Relaxed crystal structures

CsF2 (Pa-3), relaxed in r2SCAN:
{"group": "Pa-3", "cell": {"a": 6.881}, "sites": [["Cs", "4a", 0, 0, 0], ["F", "8c", 0.4183, 0.4183, 0.4183]]}

CsLiF2 (C2/c), relaxed in r2SCAN:
{"group": "C2/c", "cell": {"a": 6.001, "b": 11.652, "c": 8.115, "beta": 86.4}, "sites": [["Cs", "8f", 0.761, 0.4081, 0.9305], ["Li", "8f", 0.2466, 0.2993, 0.1388], ["F", "4e", 0, 0.3637, 0.25], ["F", "4e", 0, 0.8214, 0.25], ["F", "8f", 0.274, 0.3561, 0.9234]]}

Cs3YF6 (P21/c), relaxed in r2SCAN:
{"group": "P2_1/n", "cell": {"a": 6.884, "b": 7.096, "c": 9.75, "beta": 90.02}, "sites": [["Y", "2a", 0, 0, 0], ["Cs", "2d", 0, 0, 0.5], ["Cs", "4e", 0.5134, 0.9587, 0.248], ["F", "4e", 0.0963, 0.0481, 0.21], ["F", "4e", 0.7473, 0.1754, 0.0409], ["F", "4e", 0.1687, 0.2458, 0.9362]]}

CsNaF2 (Pna21), relaxed in r2SCAN:
{"group": "Pna2_1", "cell": {"a": 6.955, "b": 8.328, "c": 6.398}, "sites": [["Cs", "4a", 0.3689, 0.1133, 0.49], ["Na", "4a", 0.0753, 0.1319, 0.0008], ["F", "4a", -0.007, 0.0813, 0.3214], ["F", "4a", 0.3849, 0.1633, 0.943]]}

CsF (F-43m), relaxed in r2SCAN:
{"group": "F-43m", "cell": {"a": 6.573}, "sites": [["Cs", "4a", 0, 0, 0], ["F", "4c", 0.25, 0.25, 0.25]]}

CsAgF2 (I4/mcm), relaxed in r2SCAN:
{"group": "I4/mcm", "cell": {"a": 6.717, "c": 7.718}, "sites": [["Cs", "4a", 0, 0, 0.25], ["Ag", "4d", 0, 0.5, 0], ["F", "8h", 0.2224, 0.7224, 0]]}

CsAuF2 (I4/mcm), relaxed in r2SCAN:
{"group": "I4/mcm", "cell": {"a": 7.011, "c": 7.566}, "sites": [["Cs", "4a", 0, 0, 0.25], ["Au", "4d", 0, 0.5, 0], ["F", "8h", 0.2003, 0.7003, 0]]}

Cs3LaF6 (R-3), relaxed in r2SCAN:
{"group": "R-3", "cell": {"a": 7.262, "c": 17.012}, "sites": [["La", "3a", 0, 0, 0], ["Cs", "3b", 0, 0, 0.5], ["Cs", "6c", 0, 0, 0.2351], ["F", "18f", 0.2363, 0.2753, 0.0816]]}

CsF4 (I-42d), relaxed in r2SCAN:
{"group": "I-42d", "cell": {"a": 13.63, "c": 4.356}, "sites": [["Cs", "8d", 0.93, 0.25, 0.125], ["F", "8d", 0.3783, 0.25, 0.125], ["F", "16e", 0.1224, 0.1565, 0.3622], ["F", "8c", 0, 0, 0.6599]]}

CsF3 (I-42d), no spin, relaxed in r2SCAN:
{"group": "I-42d", "cell": {"a": 12.263, "c": 5.67}, "sites": [["Cs", "8d", 1.0906, 0.25, 0.125], ["F", "8d", 0.3384, 0.25, 0.125], ["F", "16e", 0.1617, 0.1124, 0.6767]]}

Cs3YF6 (Pm-3n), relaxed in r2SCAN:
{"group": "Pm-3n", "cell": {"a": 8.298}, "sites": [["Y", "2a", 0, 0, 0], ["Cs", "6c", 0.25, 0, 0.5], ["F", "12f", 0.2632, 0, 0]]}

Cs3BiF6 (Pm-3n), relaxed in r2SCAN:
{"group": "Pm-3n", "cell": {"a": 8.433}, "sites": [["Bi", "2a", 0, 0, 0], ["Cs", "6c", 0.25, 0, 0.5], ["F", "12f", 0.2699, 0, 0]]}

Cs3BiF6 (P21/c), relaxed in r2SCAN:
{"group": "P2_1/n", "cell": {"a": 6.972, "b": 7.211, "c": 9.862, "beta": 90.24}, "sites": [["Bi", "2a", 0, 0, 0], ["Cs", "2d", 0, 0, 0.5], ["Cs", "4e", 0.5157, 0.9547, 0.2477], ["F", "4e", 0.1046, 0.0527, 0.215], ["F", "4e", 0.74, 0.1786, 0.0452], ["F", "4e", 0.1712, 0.2525, 0.9321]]}

Cs3BiF6 (R-3), relaxed in r2SCAN:
{"group": "R-3", "cell": {"a": 11.712, "c": 13.703}, "sites": [["Cs", "18f", 0.0367, 0.27, 0.2109], ["Bi", "3a", 0, 0, 0], ["Bi", "3b", 0, 0, 0.5], ["F", "18f", 0.0237, 0.1666, 0.901], ["F", "18f", 0.0227, 0.1748, 0.4111]]}

Cs3BiF6 (P42/m), relaxed in r2SCAN:
{"group": "P4_2/m", "cell": {"a": 8.277, "c": 8.392}, "sites": [["Bi", "2c", 0, 0.5, 0], ["Cs", "2e", 0, 0, 0.25], ["Cs", "4j", 0.559, 0.7484, 0], ["F", "4j", 0.2662, 0.5636, 0], ["F", "4j", 0.9254, 0.7678, 0], ["F", "4i", 0, 0.5, 0.2698]]}

Cs2HgF4 (I4/mmm), relaxed in r2SCAN:
{"group": "I4/mmm", "cell": {"a": 4.645, "c": 14.512}, "sites": [["Hg", "2a", 0, 0, 0], ["Cs", "4e", 0, 0, 0.3568], ["F", "4c", 0, 0.5, 0], ["F", "4e", 0, 0, 0.1545]]}
